Relaxed structures: amorphous SiO2/HfO2 with an oxide layer of 75% Tl and 25% Sn

Each slab has the added oxide between SiO2 below and HfO2 above. Learned potentials melted, quenched and relaxed it. DFT then relaxed only its middle, for up to 12 steps.

A slab (Hf24O103Si24Sn2Tl6), relaxed in r2SCAN:
159
Lattice="10.5 0 0 0 10.5 0 0 0 29" pbc="T T F"
O 8.519 3.264 5.226
O 7.074 5.351 5.155
O 4.987 6.878 5.315
O 9.658 9.838 5.346
O 0.181 1.954 5.494
O 0.359 4.674 5.506
O 10.15 7.222 5.518
O 5.812 2.971 5.593
O 3.707 4.437 5.63
O 2.232 6.563 5.585
O 7.643 7.976 5.595
Si 7.146 3.866 5.823
Si 6.57 6.749 5.805
Si 9.993 3.36 5.917
Si 3.713 6.039 5.978
Si 9.18 8.419 6.022
Si 0.029 0.477 6.146
Si 0.732 6.16 6.086
O 3.584 1.677 6.238
Si 4.358 3.107 6.327
O 1.559 10.446 6.354
Si 2.772 0.63 7.196
O 7.267 3.893 7.448
O 6.54 6.491 7.394
O 9.819 3.483 7.529
O 9.779 0.637 7.59
O 3.912 6.239 7.582
O 9.44 8.628 7.641
O 0.684 6.24 7.716
O 3.672 9.899 7.798
O 4.418 3.445 7.897
O 2.139 1.494 8.425
Si 8.556 4.02 8.403
Si 5.299 6.483 8.405
O 8.817 5.601 8.726
Si 9.726 9.904 8.667
O 5.168 7.981 9.012
Si 10.297 6.214 9.078
Si 4.154 9.217 9.241
Si 4.729 3.803 9.435
O 5.318 5.324 9.512
O 0.594 10.135 9.454
O 8.472 10.154 9.64
Si 1.325 1.092 9.734
O 8.501 3.185 9.796
O 9.985 7.62 9.873
O 0.439 2.369 10.057
O 2.863 8.703 10.098
O 0.609 5.335 10.193
O 4.893 10.248 10.252
O 3.433 3.353 10.373
O 5.748 3.033 10.495
Si 9.595 2.67 10.889
O 2.134 0.594 11.034
Si 8.38 10.429 11.237
Si 2.193 9.472 11.367
Si 10.015 7.944 11.474
O 9.279 1.245 11.621
Si 4.497 2.875 11.58
O 6.944 0.417 11.67
Si 5.391 0.002 11.799
Si 0.389 5.151 11.809
O 0.838 8.745 11.796
O 8.82 8.981 11.9
O 9.923 3.835 11.981
O 10.042 6.508 12.249
O 4.617 1.405 12.258
O 4.269 3.982 12.734
O 1.742 4.941 12.658
O 5.449 9.284 12.845
O 2.924 9.563 12.768
O 3.745 6.655 12.905
Tl 7.177 6.439 13.165
Si 3.26 5.173 13.303
Tl 2.14 1.305 13.884
Sn 3.995 8.388 13.953
O 3.302 4.905 14.911
O 8.597 5.919 14.977
O 5.284 7.331 15.122
O 3.582 9.88 15.335
O 2.551 7.563 15.404
O 0.585 0 15.496
O 8.051 8.725 15.992
Tl 7.464 3.962 16.054
Hf 3.484 6.204 16.42
Hf 1.959 9.316 16.422
Tl 4.553 1.464 16.559
Tl 0.631 3.037 16.551
Hf 9.156 6.747 16.628
O 0.098 8.247 16.613
Hf 9.471 10.027 16.569
Sn 6.244 8.123 16.654
O 9.202 1.414 17.269
O 9.468 4.794 17.316
O 7.263 6.589 17.459
O 5.818 9.847 17.489
O 4.828 7.078 17.742
O 2.159 0.34 17.802
O 2.292 5.61 17.835
O 2.543 8.336 18.264
O 9.478 9.789 18.583
O 5.672 4.488 18.765
O 9.547 6.841 18.77
O 5.681 1.605 18.87
O 0.17 3.053 19.139
Hf 9.458 1.401 19.287
Hf 9.499 4.754 19.306
Hf 5.997 6.41 19.34
Hf 6.016 10.147 19.435
Tl 2.554 3.097 19.506
O 8.188 3.068 19.466
Hf 2.2 6.734 19.528
Hf 2.178 9.92 19.536
O 7.069 8.333 19.593
Hf 6.295 3.081 19.904
Hf 9.319 8.324 19.93
O 0.872 8.364 20.127
O 7.719 0.479 20.196
O 0.641 0.56 20.198
O 0.735 5.5 20.197
O 7.681 5.528 20.201
O 4.072 6.129 20.165
O 4.105 10.281 20.153
O 2.403 1.815 21.793
O 5.908 1.811 21.793
O 9.405 1.814 21.796
O 2.402 7.066 21.795
O 5.907 7.062 21.79
O 9.408 7.063 21.79
O 2.406 4.536 21.99
O 5.906 4.534 21.983
O 9.407 4.535 21.992
O 2.405 9.787 21.992
O 5.907 9.783 21.986
O 9.405 9.786 21.987
Hf 0.654 0.401 22.279
Hf 4.157 0.399 22.275
Hf 7.656 0.401 22.277
Hf 4.156 5.65 22.274
Hf 7.657 5.649 22.273
Hf 0.656 5.651 22.279
Hf 2.406 3.063 23.379
Hf 5.906 3.064 23.376
Hf 9.405 3.063 23.383
Hf 2.405 8.314 23.38
Hf 5.906 8.312 23.376
Hf 9.405 8.312 23.376
O 4.155 1.767 23.748
O 4.158 7.016 23.749
O 7.657 7.018 23.746
O 0.655 1.769 23.754
O 7.656 1.768 23.752
O 0.656 4.211 23.806
O 4.157 4.209 23.801
O 7.652 4.211 23.803
O 0.654 7.018 23.753
O 0.653 9.461 23.804
O 4.157 9.458 23.803
O 7.655 9.46 23.803

A slab (Hf24O103Si24Sn2Tl6), relaxed in r2SCAN:
159
Lattice="10.5 0 0 0 10.5 0 0 0 29" pbc="T T F"
O 1.726 0.815 5.286
O 8.563 4.352 5.339
O 8.873 7.211 5.419
O 9.904 9.843 5.407
O 4.494 1.259 5.485
O 7.326 1.817 5.61
O 9.898 2.016 5.644
O 2.766 3.223 5.667
Si 0.227 0.651 5.948
O 5.592 3.574 5.891
O 6.58 5.995 5.948
Si 2.967 1.622 5.978
Si 8.563 2.838 6.025
Si 8.208 5.837 5.995
Si 5.797 2.002 6.152
O 1.761 5.754 6.172
Si 9.53 8.482 6.234
Si 2.728 4.519 6.621
Si 5.654 4.928 6.756
O 0.451 7.987 6.788
O 4.114 5.325 6.882
Tl 5.108 8.668 7.119
Si 1.43 6.865 7.323
O 8.553 8.902 7.448
O 0.432 0.506 7.564
O 2.876 1.287 7.572
O 8.455 3.114 7.639
O 8.64 5.703 7.566
O 5.712 1.647 7.723
O 2.188 3.916 8.036
O 2.737 7.598 7.953
O 6.353 4.644 8.203
Si 7.969 4.474 8.413
Si 1.719 0.686 8.547
O 0.811 6.047 8.575
Si 8.082 9.222 8.945
O 6.681 10.021 8.866
O 1.8 9.671 9.143
Si 6.187 1.064 9.166
Si 1.24 4.595 9.19
Si 2.67 8.35 9.46
O 10.348 3.993 9.697
O 9.204 10.132 9.698
O 1.69 1.648 9.827
O 7.876 7.877 9.815
O 4.133 8.974 9.787
O 7.28 1.925 9.926
O 8.038 4.614 9.972
O 4.879 0.899 10.09
O 2.262 4.584 10.429
O 2.231 7.407 10.688
Tl 5.29 4.16 10.995
Si 4.354 10.147 10.969
Si 9.391 4.48 11.061
Si 9.474 10.252 11.327
Si 1.764 1.26 11.429
O 9.169 6.117 11.428
Si 8.388 7.49 11.351
Si 7.572 2.058 11.604
O 2.993 0.193 11.668
O 0.382 0.461 11.695
O 8.7 3.187 11.809
O 9.357 8.716 11.85
Si 1.746 4.258 11.947
O 4.526 6.924 11.864
O 8.268 0.61 11.956
O 5.333 9.441 12.026
O 2.098 2.658 12.209
O 0.204 4.47 12.152
Si 2.912 6.995 12.172
O 6.205 2.32 12.324
O 7.068 7.45 12.291
Si 5.564 7.915 12.647
O 2.546 5.472 12.72
O 2.605 8.16 13.202
O 5.244 7.935 14.209
Tl 5.152 4.158 14.316
O 1.412 0.124 14.616
Tl 7.177 10.045 14.643
O 4.628 0.291 14.726
Hf 3.085 9.578 14.659
Tl 0.864 6.521 15.292
O 3.77 2.979 15.776
O 3.317 8.183 16.119
O 9.38 1.07 16.206
O 4.423 5.468 16.246
Sn 5.2 7.262 16.232
Hf 0.87 0.787 16.389
O 6.941 8.206 16.354
Sn 4.494 1.271 16.525
Tl 8.667 4.357 16.524
O 2.885 0.088 16.71
O 6.064 0.166 17.209
O 9.834 6.594 17.193
O 1.372 2.575 17.28
Hf 3.15 4.16 17.446
O 1.846 5.692 17.422
O 6.882 2.701 17.522
O 0.759 9.598 17.567
Hf 8.035 1.061 17.653
O 6.995 6.029 17.664
Hf 8.284 7.6 17.88
Hf 2.848 8.891 18.095
O 4.104 2.273 18.232
O 4.724 7.712 18.235
O 8.343 9.633 18.256
O 9.887 4.342 18.811
O 4.491 4.602 18.891
Hf 0.494 6.049 18.936
O 9.511 1.291 19.001
Hf 5.919 9.631 19.089
O 4.057 10.044 19.068
Hf 0.563 2.719 19.182
Hf 5.771 2.849 19.19
Hf 5.783 6.063 19.21
Hf 10.308 9.81 19.334
O 9.75 7.792 19.393
O 1.884 7.87 19.519
O 6.766 0.954 19.617
O 1.847 4.285 19.605
O 6.929 7.853 19.634
O 1.403 0.778 19.664
O 6.911 4.42 19.741
O 0.525 2.623 21.285
O 5.775 2.623 21.291
O 0.523 6.125 21.286
O 5.773 6.126 21.291
O 0.522 9.623 21.286
O 5.771 9.624 21.291
O 3.054 2.624 21.484
O 8.302 2.625 21.488
O 3.052 6.124 21.485
O 8.3 6.127 21.489
O 3.05 9.625 21.485
O 8.3 9.625 21.488
Hf 1.94 0.875 21.769
Hf 7.189 0.875 21.776
Hf 1.941 4.373 21.769
Hf 7.19 4.375 21.775
Hf 1.938 7.874 21.769
Hf 7.187 7.876 21.778
Hf 4.526 2.623 22.875
Hf 9.778 2.624 22.872
Hf 4.523 6.123 22.875
Hf 9.776 6.125 22.872
Hf 4.522 9.624 22.876
Hf 9.776 9.624 22.872
O 0.571 0.875 23.24
O 5.82 0.874 23.248
O 0.572 4.372 23.24
O 5.82 4.374 23.245
O 0.571 7.875 23.243
O 5.819 7.874 23.25
O 3.378 0.875 23.298
O 8.631 0.875 23.301
O 3.379 4.374 23.299
O 8.632 4.377 23.3
O 3.378 7.874 23.297
O 8.631 7.876 23.301

A slab (Hf24O103Si24Sn2Tl6), relaxed in r2SCAN:
159
Lattice="10.5 0 0 0 10.5 0 0 0 29" pbc="T T F"
O 9.453 1.031 5.224
O 2.692 1.472 5.237
O 0.976 9.902 5.216
O 9.105 8.671 5.423
O 3.424 9.337 5.41
O 3.265 4.152 5.459
O 4.354 6.725 5.483
O 8.498 3.562 5.606
Si 9.963 10.041 5.736
Si 2.359 10.477 5.832
O 0.69 3.065 5.855
O 5.934 4.643 5.894
O 8.193 6.123 5.95
Si 9.647 2.476 6.019
Si 2.338 2.895 5.987
Si 4.397 5.188 6.098
Si 4.208 8.184 6.23
Si 7.524 4.675 6.334
O 5.645 8.907 6.508
Si 8.807 7.499 6.556
O 10.143 7.243 7.42
O 9.979 10.101 7.358
O 2.252 0.192 7.464
O 2.799 2.696 7.544
O 9.347 2.107 7.582
O 3.351 7.867 7.583
O 7.481 0.161 7.71
O 3.961 5.355 7.666
O 7.769 8.031 7.663
Si 6.704 9.219 7.693
O 7.533 4.379 7.921
Si 9.003 0.622 8.14
Si 2.952 1.328 8.408
Si 3.072 6.487 8.418
O 1.5 6.109 8.551
O 4.458 0.77 8.672
Si 0.01 6.65 8.894
O 5.981 9.271 9.157
O 9.468 5.463 9.34
Si 8.039 4.668 9.421
O 9.395 0.632 9.683
O 2.114 1.405 9.753
Si 5.319 0.083 9.874
O 3.527 6.389 9.985
O 6.878 5.563 10.139
O 0.064 7.72 10.136
O 8.113 3.273 10.242
O 6.442 1.173 10.384
O 2.454 3.923 10.456
Si 1.997 2.446 10.958
Si 3.229 5.235 11.073
O 4.336 10.204 11.063
Si 9.895 0.869 11.198
Si 7.369 2.201 11.241
O 0.494 2.077 11.474
O 4.764 4.764 11.627
Si 6.219 5.771 11.59
Si 10.373 8.305 11.661
O 10.441 9.927 11.677
O 5.537 7.213 11.792
O 8.561 1.35 11.985
O 3.128 2.092 12.077
O 2.248 5.622 12.27
O 8.965 7.766 12.286
O 6.534 2.966 12.375
O 7.456 5.629 12.682
O 1.033 7.819 12.702
Hf 3.585 -0.001 12.909
Hf 4.64 2.98 13.094
O 10.194 5.7 13.312
Si 8.728 6.498 13.299
Si 5.091 7.59 13.329
Si 1.25 6.318 13.357
O 3.847 8.608 13.411
O 4.888 1.161 13.827
O 2.003 0.289 13.966
O 4.7 6.19 14.025
O 6.374 8.362 13.954
O 3.525 3.824 14.396
Tl 1.267 2.337 14.804
O 1.944 6.205 14.802
Tl 7.195 0.708 14.866
O 8.453 6.85 14.869
Tl 8.2 4.044 15.746
Hf 3.806 5.387 15.679
Tl 2.436 8.993 15.65
Sn 6.912 7.841 15.779
O 5.51 6.554 16.326
O 6.086 9.565 16.433
O 4.839 3.919 16.612
Tl 10.151 10.228 16.676
Tl 0.403 6.593 17.195
O 1.489 1.324 17.541
O 9.347 1.775 17.469
O 1.898 4.361 17.491
O 9.683 4.576 17.588
O 7.536 7.626 17.66
O 6.796 1.322 17.77
O 7.059 4.713 17.905
O 3.526 6.452 17.922
Hf 0.375 2.994 18.086
O 3.524 9.815 18.082
Hf 5.726 3.076 18.188
Hf 5.556 10.163 18.244
Hf 5.67 6.302 18.332
O 4.503 1.531 18.81
O 9.349 9.901 18.965
Sn 2.629 0.98 19.131
O 5.064 8.159 19.097
Hf 8.355 1.267 19.207
O 4.762 4.6 19.223
Hf 2.803 4.833 19.213
Hf 3.083 8.168 19.307
Hf 8.523 4.79 19.351
O 9.562 6.552 19.437
Hf 8.441 8.162 19.399
O 1.89 2.917 19.715
O 9.637 2.977 19.678
O 7.067 2.942 19.809
O 1.905 6.518 19.843
O 6.929 10 19.759
O 7.033 6.416 19.882
O 1.816 9.801 19.863
O 3.002 1.191 21.472
O 8.253 1.19 21.474
O 3.002 4.684 21.47
O 8.252 4.686 21.475
O 3.001 8.189 21.468
O 8.25 8.188 21.473
O 0.474 1.193 21.669
O 5.724 1.185 21.662
O 0.473 4.688 21.666
O 5.724 4.682 21.667
O 0.473 8.189 21.668
O 5.723 8.184 21.665
Hf 1.592 2.941 21.956
Hf 6.842 2.935 21.955
Hf 1.587 6.438 21.952
Hf 6.838 6.434 21.956
Hf 1.589 9.94 21.954
Hf 6.84 9.936 21.955
Hf 4.256 1.184 23.056
Hf 9.505 1.19 23.059
Hf 4.253 4.682 23.056
Hf 9.504 4.687 23.059
Hf 4.251 8.184 23.053
Hf 9.501 8.187 23.058
O 2.961 2.939 23.432
O 8.21 2.938 23.432
O 2.957 6.439 23.423
O 8.207 6.441 23.43
O 2.958 9.935 23.427
O 8.208 9.938 23.43
O 0.153 2.941 23.485
O 5.403 2.931 23.481
O 0.149 6.437 23.481
O 5.398 6.432 23.48
O 0.15 9.94 23.48
O 5.4 9.934 23.477

A slab (Hf24O103Si24Sn2Tl6), relaxed in r2SCAN:
159
Lattice="10.5 0 0 0 10.5 0 0 0 29" pbc="T T F"
O 9.097 1.572 5.371
O 8.231 4.339 5.459
O 7.171 6.848 5.461
O 8.261 9.441 5.516
O 0.413 10.182 5.76
Si 9.341 0.075 6.022
O 5.529 4.785 6.131
Si 7.1 5.345 6.141
Si 7.196 8.347 6.149
O 3.192 10.084 6.112
Si 8.939 3.014 6.162
O 5.653 8.899 6.166
O 5.599 0.946 6.345
O 2.897 3.779 6.584
O 10.487 3.394 6.673
Si 4.717 10.113 6.732
Si 1.708 10.411 6.744
O 1.726 1.472 7.182
O 7.702 2.66 7.186
Si 1.526 3.075 7.247
Si 4.393 4.19 7.19
Si 6.295 1.896 7.483
O 9.164 0.213 7.639
O 7.541 5.536 7.701
O 7.702 8.119 7.678
O 5.116 2.912 7.885
O 1.435 9.415 8
O 4.487 10.1 8.341
O 4.138 5.215 8.422
Si 7.386 6.855 8.645
O 6.744 0.899 8.675
O 1.603 3.578 8.781
Si 8.28 0.438 8.96
O 5.848 6.997 9.143
Si 1.542 9.484 9.626
Si 5.039 5.672 9.734
O 8.453 6.921 9.818
O 8.936 1.552 9.921
O 8.109 9.612 9.901
Si 4.417 10.33 9.906
O 9.864 4.825 9.973
Si 0.843 4.16 10.085
O 0.867 0.363 10.155
O 3.056 9.491 10.249
O 6.137 4.54 10.277
O 0.871 8.196 10.293
O 4.204 1.347 10.431
O 5.592 9.604 10.72
O 1.73 5.26 10.798
Si 9.148 5.964 10.893
O 0.635 2.904 11.04
O 4.235 6.057 11.073
Si 7.156 9.539 11.241
Si 0.807 1.371 11.413
Si 8.554 1.571 11.508
O 3.468 3.683 11.489
O 7.904 3.007 11.706
Si 6.913 4.274 11.69
Si 3.648 2.141 11.756
O 7.448 0.492 11.942
Si 2.957 5.344 11.898
O 7.971 5.474 11.906
O 10.174 6.658 11.923
Si 0.95 7.687 11.853
O 2.249 1.325 12.186
O 9.943 1.175 12.312
O 2.353 7.001 12.283
O 7.321 8.389 12.3
Tl 3.899 9.122 12.714
O 0.717 8.85 12.944
O 4.646 1.827 13.007
O 5.981 4.102 13.015
O 2.861 4.979 13.546
Si 5.643 2.755 13.916
Tl 9.287 7.991 14.129
O 7.048 2.006 14.222
Tl 6.226 7.51 14.282
Tl 9.146 4.133 14.515
Tl 1.897 0.82 14.866
Tl 2.317 7.91 14.963
O 4.912 3.071 15.321
O 1.108 3.09 15.431
Hf 2.227 4.691 15.415
Hf 7.82 0.737 15.526
O 0.808 6.09 15.537
O 9.53 10.109 15.642
O 6.281 9.891 15.653
O 9.066 2.107 16.279
O 3.759 4.973 16.9
O 4.055 1.005 17.197
O 6.697 1.327 17.196
O 9.274 4.687 17.214
O 4.054 8.083 17.234
Hf 5.179 2.843 17.329
O 6.532 7.859 17.347
O 9.301 7.97 17.333
O 1.303 8.187 17.274
O 1.045 1.034 17.374
Hf -0.001 2.903 17.409
O 1.289 4.573 17.438
O 6.343 4.653 17.372
Hf 10.431 9.722 17.418
Hf 5.254 9.787 17.43
Hf 10.486 6.332 17.567
Sn 5.18 6.356 17.687
O 3.723 2.95 18.732
O 8.892 10.09 18.657
Hf 2.571 1.069 18.779
Hf 7.863 4.59 18.782
Hf 7.878 8.027 18.805
Hf 2.619 8.162 18.841
Sn 7.723 1.208 18.939
O 9.004 2.77 18.919
Hf 2.614 4.632 18.893
O 3.709 9.855 19.021
O 3.746 6.346 19.133
O 8.974 6.291 19.104
O 6.403 2.825 19.249
O 1.2 6.393 19.25
O 6.437 9.908 19.158
O 1.239 2.82 19.278
O 6.483 6.321 19.329
O 1.179 9.816 19.278
O 2.343 1.094 20.935
O 7.595 1.102 20.942
O 2.345 4.598 20.936
O 7.595 4.592 20.942
O 2.344 8.096 20.94
O 7.594 8.096 20.941
O 5.067 1.097 21.131
O 10.316 1.096 21.131
O 5.067 4.595 21.134
O 10.317 4.597 21.133
O 5.068 8.095 21.135
O 10.316 8.097 21.134
Hf 0.931 2.847 21.417
Hf 6.184 2.846 21.427
Hf 0.932 6.347 21.422
Hf 6.181 6.345 21.424
Hf 0.932 9.847 21.421
Hf 6.182 9.848 21.422
Hf 3.595 1.095 22.52
Hf 8.847 1.096 22.525
Hf 3.595 4.594 22.523
Hf 8.847 4.595 22.526
Hf 3.596 8.095 22.524
Hf 8.846 8.096 22.525
O 2.301 2.847 22.89
O 4.742 2.844 22.949
O 7.552 2.849 22.904
O 9.995 2.845 22.946
O 2.301 6.346 22.898
O 4.743 6.345 22.949
O 7.552 6.347 22.897
O 9.993 6.346 22.948
O 4.742 9.845 22.946
O 7.552 9.85 22.895
O 9.993 9.846 22.948
O 2.301 9.85 22.895

A slab (Hf24O103Si24Sn2Tl6), relaxed in r2SCAN:
159
Lattice="10.5 0 0 0 10.5 0 0 0 29" pbc="T T F"
O 8.393 4.509 5.217
O 8.244 7.063 5.206
O 7.973 9.884 5.291
O 0.347 5.81 5.428
O 7.394 2.097 5.559
O 5.726 4.216 5.691
O 3.001 4.612 5.721
Si 9.213 5.822 5.743
O 9.852 1.128 5.895
Si 7.237 3.66 5.995
Si 8.273 8.459 6.048
Si 8.248 0.815 6.067
O 0.649 3.451 6.138
Si 1.443 4.853 6.231
O 4.195 2.248 6.328
Si 4.308 3.884 6.415
O 9.821 8.393 6.485
Si 0.405 1.994 6.775
O 1.873 1.411 7.026
O 1.326 9.439 7.295
Si 3.43 1.327 7.415
O 9.158 5.789 7.37
O 7.431 8.527 7.463
O 3.8 10.243 7.52
O 7.784 0.582 7.621
O 7.485 3.846 7.608
O 1.698 5.361 7.762
Si 0.031 8.687 7.887
O 4.382 4.26 8.019
O 3.086 7.684 8.082
Si 2.68 9.255 8.143
O 10.147 2.132 8.17
Si 8.338 4.94 8.466
Si 7.905 9.722 8.502
Si 1.965 6.646 8.701
O 0.535 7.417 8.758
O 9.495 9.501 8.832
O 3.798 1.893 8.887
O 1.792 3.443 9.328
Si 3.474 3.448 9.267
Si 0.194 3.026 9.425
O 9.559 4.241 9.38
O 7.266 5.558 9.471
O 2.247 9.652 9.654
O 7.062 10.077 9.847
O 2.631 6.317 10.136
O 5.239 7.094 10.224
O 7.872 7.86 10.349
Si 6.785 6.686 10.514
O 0.004 2.092 10.733
Tl 7.46 2.361 10.691
O 4.03 3.8 10.736
Si 3.833 6.989 11.054
Si 7.538 9.24 11.189
Si 2 9.329 11.217
O 0.817 8.299 11.602
O 3.368 8.465 11.615
O 8.758 10.098 11.827
O 1.669 0.263 11.898
Si 0.724 1.603 12.142
Tl 0.08 5.009 12.085
O 6.917 6.183 12.059
O 4.087 5.94 12.243
O 8.489 3.937 12.316
Si 4.385 4.326 12.274
O 6.503 8.866 12.337
O 5.952 3.914 12.459
O 1.597 2.792 12.675
O 9.117 7.429 12.783
Si 7.281 4.758 12.887
Si 0.099 7.952 13.043
O 9.991 1.297 13.2
Si 9.266 10.354 13.377
O 3.758 3.811 13.623
Hf 7.296 7.591 13.828
O 0.001 9.381 13.835
O 1.002 6.981 13.958
Tl 4.21 9.628 14.217
O 7.406 5.466 14.35
O 8.086 9.963 14.416
Hf 1.969 3.697 14.526
O 10.485 3.965 14.596
O 5.6 7.72 14.862
O 8.497 7.586 15.431
O 1.698 2.252 15.726
O 3.134 7.911 15.734
Sn 1.34 7.067 15.926
O 2.088 5.147 15.99
Hf 10.149 2.665 16.064
O 9.754 0.731 16.176
Hf 8.922 9.381 16.351
O 8.431 3.667 16.458
Hf 8.363 5.72 16.453
Sn 4.687 6.905 16.509
Tl 6.641 2.04 16.735
O 0.322 8.676 16.814
O 10.331 6.11 16.972
O 6.542 6.392 17.023
Tl 1.624 0.288 17.402
O 4.053 5.29 17.612
O 7.579 10.247 17.583
O 0.303 3.412 17.863
O 1.995 6.994 18.005
O 8.636 7.86 18.03
Hf 1.872 4.851 18.115
O 4.885 8.001 18.249
O 8.154 5.311 18.492
Hf 0.041 7.576 18.737
Tl 4.52 0.447 18.854
O 2.881 3.316 18.881
O 8.553 2.002 19.03
Hf 6.938 7.206 18.977
Hf 9.29 3.868 19.128
Hf 4.659 4.094 19.255
Hf 8.191 0.082 19.431
O 5.761 2.442 19.494
O 0.323 5.509 19.521
Hf 3.375 7.596 19.535
O 9.921 9.596 19.462
O 5.692 5.799 19.739
O 1.816 8.83 19.713
O 2.799 5.844 20.124
O 6.774 9.072 20.056
O 7.898 6.645 20.745
O 10.276 7.544 20.931
O 9.764 3.471 21.086
O 4.58 3.957 21.253
Hf 0.506 9.487 21.327
O 4.598 0.578 21.412
O 7.211 0.576 21.361
O 9.918 0.68 21.39
O 7.109 4.023 21.371
O 4.648 7.427 21.377
O 1.826 4.05 21.595
Hf 1.157 6.046 21.578
Hf 6.088 2.304 21.748
Hf 6.194 5.837 21.778
O 1.898 0.391 21.92
Hf 0.756 2.248 21.855
O 1.92 7.995 22.125
Hf 5.995 9.517 22.091
Hf 8.769 7.259 22.45
O 6.794 7.786 22.58
Hf 8.68 3.951 22.773
O 10.073 5.683 22.786
Hf 8.548 0.637 22.926
Hf 3.374 4.053 22.898
O 9.508 9.158 22.889
Hf 3.614 7.4 23.035
Hf 3.474 0.773 23.059
O 4.721 2.374 23.288
O 7.442 2.39 23.256
O 7.643 5.625 23.276
O 4.799 5.665 23.297
O 2.345 5.809 23.339
O 9.917 2.307 23.408
O 2.243 2.383 23.46
O 4.175 9.355 23.483
O 6.932 10.194 23.666

A slab (Hf24O103Si24Sn2Tl6), relaxed in r2SCAN:
159
Lattice="10.5 0 0 0 10.5 0 0 0 29" pbc="T T F"
O 4.413 2.258 5.255
O 3.94 5.146 5.305
O 2.058 3.404 5.444
O 4.41 7.723 5.559
O 5.436 10.142 5.646
O 2.868 0.084 5.716
O 1.858 6.798 5.714
Si 3.628 3.621 5.789
O 9.622 7.086 5.763
O 7.02 7.79 5.921
Si 4.308 0.776 6.004
O 0.536 1.276 5.952
Si 3.434 6.524 6.041
O 0.703 9.109 6.133
Si 5.616 8.594 6.21
O 10.113 3.799 6.285
Si 0.883 2.815 6.373
O 7.891 5.193 6.394
Si 0.564 7.515 6.391
Si 8.194 6.815 6.515
Si 1.424 10.497 6.452
O 8.135 2.381 7.106
Si 8.693 3.921 7.058
O 3.928 3.719 7.378
O 4.317 1.161 7.595
O 3.536 6.479 7.651
O 5.439 8.671 7.827
O 1.507 2.741 7.889
O 0.491 7.145 7.987
O 1.609 0.13 8.074
O 6.822 0.281 8.123
O 8.406 7.182 8.095
Si 4.563 2.6 8.332
Si 7.302 1.797 8.39
O 6.127 2.892 8.43
O 8.848 4.271 8.619
Si 1.221 1.483 8.876
Si 9.74 7.282 9.034
Si 6.03 9.64 8.977
O 10.144 1.427 9.19
Si 3.446 6.491 9.303
O 4.728 10.233 9.766
O 7.84 1.807 9.921
O 4.124 2.53 9.856
O 2.157 7.247 9.888
O 4.817 7.161 9.902
O 10.319 8.566 9.883
O 3.468 5.075 10.115
Si 8.941 4.673 10.151
O 9.73 6.092 10.159
O 6.779 8.802 10.171
O 1.803 1.717 10.352
Si 9.348 1.866 10.543
O 7.444 4.922 10.707
Si 1.255 8.309 10.752
O 2.303 9.579 10.792
O 9.661 3.447 10.934
Si 5.679 7.896 11.03
Si 3.167 2.147 11.073
Si 3.826 9.979 11.094
Si 3.696 4.858 11.745
O 9.55 0.923 11.8
O 3.764 0.888 11.912
O 4.696 8.861 11.92
O 2.983 3.401 12.055
O 5.275 4.586 12.109
Si 6.708 5.31 12.086
O 6.438 6.938 12.071
O 0.803 7.94 12.221
Sn 8.626 9.678 12.331
O 3.093 5.968 12.688
Tl 0.642 5.709 13.132
O 7.661 5.007 13.346
O 7.544 0.189 13.769
Tl 4.395 7.232 14.485
O 10.209 2.281 14.562
Tl 1.277 9.059 14.698
Tl 4.589 2.224 14.85
O 7.261 2.887 14.944
Si 7.553 4.478 14.923
Hf 8.553 1.311 15.014
Tl 8.062 7.858 15.206
O 2.263 0.733 15.464
O 6.226 5.24 15.535
O 9.604 10.119 15.603
O 8.893 4.905 15.722
Hf 1.21 2.381 15.773
O 2.607 3.855 15.85
O 8.27 1.359 17.14
O 4.063 8.928 17.19
O 0.502 3.64 17.309
O 4.09 6.279 17.334
O 0.871 9.041 17.39
O 4.273 1.024 17.458
O 0.816 1.147 17.454
O 0.781 6.157 17.487
O 7.768 6.515 17.494
O 7.662 9.274 17.479
Hf 2.493 4.931 17.605
Hf 5.972 5.281 17.554
Sn 2.539 10.241 17.6
Tl 5.862 10.212 17.575
Hf 9.601 10.182 17.623
Hf 9.397 5.016 17.751
O 4.644 3.835 17.936
O 7.439 3.951 17.979
Hf 7.905 2.273 18.937
Hf 4.14 2.305 19.04
Hf 0.685 2.417 19.035
O 2.404 3.512 19.044
Hf 0.793 7.593 18.958
Hf 4.151 7.629 18.951
Hf 7.713 7.751 19.047
O 9.529 8.716 19.074
O 2.514 8.787 19.227
O 9.508 3.537 19.27
O 5.864 8.743 19.265
O 2.479 1 19.413
O 9.519 0.958 19.419
O 6.058 1.371 19.374
O 2.52 6.228 19.446
O 5.951 6.216 19.416
O 9.502 6.241 19.447
O 0.751 2.159 21.107
O 4.252 2.156 21.105
O 7.753 2.156 21.105
O 0.751 7.409 21.115
O 4.251 7.407 21.109
O 7.756 7.406 21.112
O 0.754 4.883 21.307
O 4.252 4.883 21.306
O 7.755 4.881 21.305
O 0.754 10.132 21.304
O 4.254 10.131 21.302
O 7.758 10.13 21.305
Hf 2.504 0.746 21.59
Hf 6.006 0.744 21.589
Hf 9.505 0.746 21.591
Hf 2.503 5.997 21.598
Hf 6.005 5.995 21.596
Hf 9.504 5.997 21.599
Hf 0.753 3.409 22.693
Hf 4.253 3.407 22.691
Hf 7.754 3.407 22.691
Hf 0.754 8.662 22.697
Hf 4.254 8.66 22.694
Hf 7.756 8.659 22.695
O 2.506 2.115 23.061
O 6.004 2.115 23.059
O 9.501 2.114 23.064
O 2.502 4.556 23.121
O 6.004 4.556 23.119
O 9.504 4.555 23.121
O 2.509 7.366 23.069
O 6.001 7.367 23.064
O 9.502 7.364 23.073
O 2.503 9.808 23.117
O 6.006 9.808 23.116
O 9.506 9.806 23.12
